Relaxed structures from a DFT study of these cases:
- an antiparallel bilayer of ZrSe2 in AbC AcB stacking; under a vertical pressure of 2 GPa, sites lettered from the bottom, anions in capitals
- an antiparallel bilayer of ZrSe2 midway between AbC AcB and AbC BaC stacking; under a vertical pressure of 2 GPa, sites lettered from the bottom, anions in capitals
- an antiparallel bilayer of ZrSe2 in AbC CbA stacking; under a vertical pressure of 2 GPa, sites lettered from the bottom, anions in capitals
- an antiparallel bilayer of ZrSe2 sliding from AbC AcB to AbC BaC stacking; under a vertical pressure of 2 GPa, sites lettered from the bottom, anions in capitals
- an antiparallel bilayer of ZrSe2 with its upper layer shifted 1/6 of the cell's long diagonal from AbC CbA stacking; under a vertical pressure of 2 GPa, sites lettered from the bottom, anions in capitals
- an antiparallel bilayer of ZrSe2 with its upper layer shifted 5/12 of the cell's long diagonal from AbC CbA stacking; under a vertical pressure of 2 GPa, sites lettered from the bottom, anions in capitals

They can include metastable forms, forms that only their symmetry keeps from distorting, and reference structures, such as a clean host or a free molecule. Many lattices were held, and may come from another functional.

A free-standing sheet (4 Se and 2 Zr atoms), relaxed in r2SCAN+rVV10 under a vertical pressure of 2 GPa:
6
Lattice="3.2835 -1.8957 0 3.2835 1.8957 0 0 0 24" pbc="T T F"
Se 0 0 7.195
Zr 2.189 0 8.75
Se 4.378 0 10.303
Se 4.378 0 13.697
Zr 2.189 0 15.25
Se 0 0 16.805

A free-standing sheet (4 Se and 2 Zr atoms), relaxed in r2SCAN+rVV10 with the layers' lateral shift held under a vertical pressure of 2 GPa:
6
Lattice="3.2835 -1.8957 0 3.2835 1.8957 0 0 0 24" pbc="T T F"
Se 0.002 0 7.299
Zr 2.195 0 8.854
Se 4.369 0 10.409
Se 5.482 0 13.591
Zr 3.275 0 15.146
Se 1.093 0 16.701

A free-standing sheet (4 Se and 2 Zr atoms), relaxed in r2SCAN+rVV10 under a vertical pressure of 2 GPa:
6
Lattice="3.2835 -1.8957 0 3.2835 1.8957 0 0 0 24" pbc="T T F"
Se 0 0 7.428
Zr 2.189 0 8.982
Se 4.378 0 10.539
Se 0 0 13.46
Zr 4.378 0 15.019
Se 2.189 0 16.571

A free-standing sheet (4 Se and 2 Zr atoms), relaxed in r2SCAN+rVV10 with the layers' lateral shift held under a vertical pressure of 2 GPa:
6
Lattice="3.2835 -1.8957 0 3.2835 1.8957 0 0 0 24" pbc="T T F"
Se 6.565 0 7.406
Zr 2.189 0 8.96
Se 4.38 0 10.518
Se 0.543 0 13.482
Zr 4.929 0 15.04
Se 2.736 0 16.593

A free-standing sheet (4 Se and 2 Zr atoms), relaxed in r2SCAN+rVV10 with the layers' lateral shift held under a vertical pressure of 2 GPa:
6
Lattice="3.2835 -1.8957 0 3.2835 1.8957 0 0 0 24" pbc="T T F"
Se 6.566 0 7.387
Zr 2.191 0 8.941
Se 4.377 0 10.499
Se 1.093 0 13.501
Zr 5.475 0 15.059
Se 3.282 0 16.613

A free-standing sheet (4 Se and 2 Zr atoms), relaxed in rev-vdW-DF2 under a vertical pressure of 2 GPa:
6
Lattice="3.2635 -1.8842 0 3.2635 1.8842 0 0 0 24" pbc="T T F"
Se 0 0 7.192
Zr 2.176 0 8.769
Se 4.351 0 10.344
Se 4.351 0 13.656
Zr 2.176 0 15.231
Se 0 0 16.808

A free-standing sheet (4 Se and 2 Zr atoms), relaxed in rev-vdW-DF2 with the layers' lateral shift held under a vertical pressure of 2 GPa:
6
Lattice="3.2635 -1.8842 0 3.2635 1.8842 0 0 0 24" pbc="T T F"
Se 0.002 0 7.292
Zr 2.182 0 8.869
Se 4.343 0 10.446
Se 5.45 0 13.553
Zr 3.254 0 15.131
Se 1.087 0 16.708

A free-standing sheet (4 Se and 2 Zr atoms), relaxed in rev-vdW-DF2 under a vertical pressure of 2 GPa:
6
Lattice="3.2635 -1.8842 0 3.2635 1.8842 0 0 0 24" pbc="T T F"
Se 0 0 7.42
Zr 2.176 0 8.996
Se 4.351 0 10.577
Se 0 0 13.422
Zr 4.351 0 15.005
Se 2.176 0 16.579

A free-standing sheet (4 Se and 2 Zr atoms), relaxed in rev-vdW-DF2 with the layers' lateral shift held under a vertical pressure of 2 GPa:
6
Lattice="3.2635 -1.8842 0 3.2635 1.8842 0 0 0 24" pbc="T T F"
Se 6.525 0 7.4
Zr 2.177 0 8.975
Se 4.353 0 10.557
Se 0.539 0 13.443
Zr 4.902 0 15.025
Se 2.719 0 16.6

A free-standing sheet (4 Se and 2 Zr atoms), relaxed in rev-vdW-DF2 with the layers' lateral shift held under a vertical pressure of 2 GPa:
6
Lattice="3.2635 -1.8842 0 3.2635 1.8842 0 0 0 24" pbc="T T F"
Se 6.525 0 7.383
Zr 2.18 0 8.959
Se 4.349 0 10.54
Se 1.086 0 13.46
Zr 5.443 0 15.041
Se 3.262 0 16.617

A free-standing sheet (4 Se and 2 Zr atoms), relaxed in optB86b-vdW under a vertical pressure of 2 GPa:
6
Lattice="3.2589 -1.8815 0 3.2589 1.8815 0 0 0 24" pbc="T T F"
Se 0 0 7.186
Zr 2.173 0 8.766
Se 4.345 0 10.343
Se 4.345 0 13.657
Zr 2.173 0 15.234
Se 0 0 16.814

A free-standing sheet (4 Se and 2 Zr atoms), relaxed in optB86b-vdW with the layers' lateral shift held under a vertical pressure of 2 GPa:
6
Lattice="3.2589 -1.8815 0 3.2589 1.8815 0 0 0 24" pbc="T T F"
Se 0.002 0 7.286
Zr 2.179 0 8.866
Se 4.337 0 10.445
Se 5.442 0 13.554
Zr 3.249 0 15.134
Se 1.086 0 16.713

A free-standing sheet (4 Se and 2 Zr atoms), relaxed in optB86b-vdW under a vertical pressure of 2 GPa:
6
Lattice="3.2589 -1.8815 0 3.2589 1.8815 0 0 0 24" pbc="T T F"
Se 0 0 7.414
Zr 2.173 0 8.992
Se 4.345 0 10.576
Se 0 0 13.424
Zr 4.345 0 15.009
Se 2.173 0 16.585

A free-standing sheet (4 Se and 2 Zr atoms), relaxed in optB86b-vdW with the layers' lateral shift held under a vertical pressure of 2 GPa:
6
Lattice="3.2589 -1.8815 0 3.2589 1.8815 0 0 0 24" pbc="T T F"
Se 6.516 0 7.393
Zr 2.173 0 8.972
Se 4.347 0 10.555
Se 0.538 0 13.445
Zr 4.895 0 15.029
Se 2.715 0 16.606

A free-standing sheet (4 Se and 2 Zr atoms), relaxed in optB86b-vdW with the layers' lateral shift held under a vertical pressure of 2 GPa:
6
Lattice="3.2589 -1.8815 0 3.2589 1.8815 0 0 0 24" pbc="T T F"
Se 6.516 0 7.377
Zr 2.177 0 8.955
Se 4.343 0 10.538
Se 1.084 0 13.462
Zr 5.436 0 15.045
Se 3.257 0 16.623

A free-standing sheet (4 Se and 2 Zr atoms), relaxed in LDA under a vertical pressure of 2 GPa:
6
Lattice="3.2124 -1.8547 0 3.2124 1.8547 0 0 0 24" pbc="T T F"
Se 0 0 7.277
Zr 2.142 0 8.84
Se 4.283 0 10.401
Se 4.283 0 13.599
Zr 2.142 0 15.16
Se 0 0 16.723

A free-standing sheet (4 Se and 2 Zr atoms), relaxed in LDA with the layers' lateral shift held under a vertical pressure of 2 GPa:
6
Lattice="3.2124 -1.8547 0 3.2124 1.8547 0 0 0 24" pbc="T T F"
Se 0.001 0 7.376
Zr 2.147 0 8.938
Se 4.277 0 10.502
Se 5.362 0 13.497
Zr 3.204 0 15.062
Se 1.071 0 16.624

A free-standing sheet (4 Se and 2 Zr atoms), relaxed in LDA under a vertical pressure of 2 GPa:
6
Lattice="3.2124 -1.8547 0 3.2124 1.8547 0 0 0 24" pbc="T T F"
Se 0 0 7.5
Zr 2.142 0 9.061
Se 4.283 0 10.631
Se 0 0 13.369
Zr 4.283 0 14.941
Se 2.142 0 16.499

A free-standing sheet (4 Se and 2 Zr atoms), relaxed in LDA with the layers' lateral shift held under a vertical pressure of 2 GPa:
6
Lattice="3.2124 -1.8547 0 3.2124 1.8547 0 0 0 24" pbc="T T F"
Se 6.422 0 7.479
Zr 2.144 0 9.04
Se 4.283 0 10.61
Se 0.531 0 13.39
Zr 4.825 0 14.961
Se 2.676 0 16.52

A free-standing sheet (4 Se and 2 Zr atoms), relaxed in LDA with the layers' lateral shift held under a vertical pressure of 2 GPa:
6
Lattice="3.2124 -1.8547 0 3.2124 1.8547 0 0 0 24" pbc="T T F"
Se 6.422 0 7.463
Zr 2.147 0 9.024
Se 4.28 0 10.594
Se 1.068 0 13.406
Zr 5.359 0 14.976
Se 3.21 0 16.537

A free-standing sheet (4 Se and 2 Zr atoms), relaxed in r2SCAN+rVV10 with the layers' lateral shift held under a vertical pressure of 2 GPa:
6
Lattice="3.2835 -1.8957 0 3.2835 1.8957 0 0 0 24" pbc="T T F"
Se 3.283 1.893 7.35
Zr 2.191 -0.005 8.904
Se 4.377 0.008 10.46
Se 1.093 0.466 13.54
Zr 5.475 0.479 15.096
Se 3.283 0.476 16.65
